Relaxed crystal structures

Ac2ZnO4 (P42/ncm), relaxed in HSE06:
{"group": "P4_2/ncm", "origin": 2, "cell": {"a": 5.646, "c": 13.155}, "sites": [["Ac", "8i", 0.9904, 0.9904, 0.3633], ["Zn", "4d", 0, 0, 0], ["O", "4e", 0.25, 0.25, 0.9853], ["O", "4a", 0.75, 0.25, 0], ["O", "8i", 0.0369, 0.0369, 0.1788]]}

Ac2ZnO4 (Pnma), relaxed in HSE06:
{"group": "Pnma", "cell": {"a": 11.723, "b": 3.98, "c": 11.266}, "sites": [["Ac", "4c", 0.0921, 0.25, 0.1915], ["Ac", "4c", 0.1165, 0.25, 0.5906], ["Zn", "4c", 0.1934, 0.25, 0.8794], ["O", "4c", 0.014, 0.25, 0.3928], ["O", "4c", 0.0403, 0.25, 0.8253], ["O", "4c", 0.25, 0.25, 0.0331], ["O", "4c", 0.2847, 0.25, 0.7403]]}
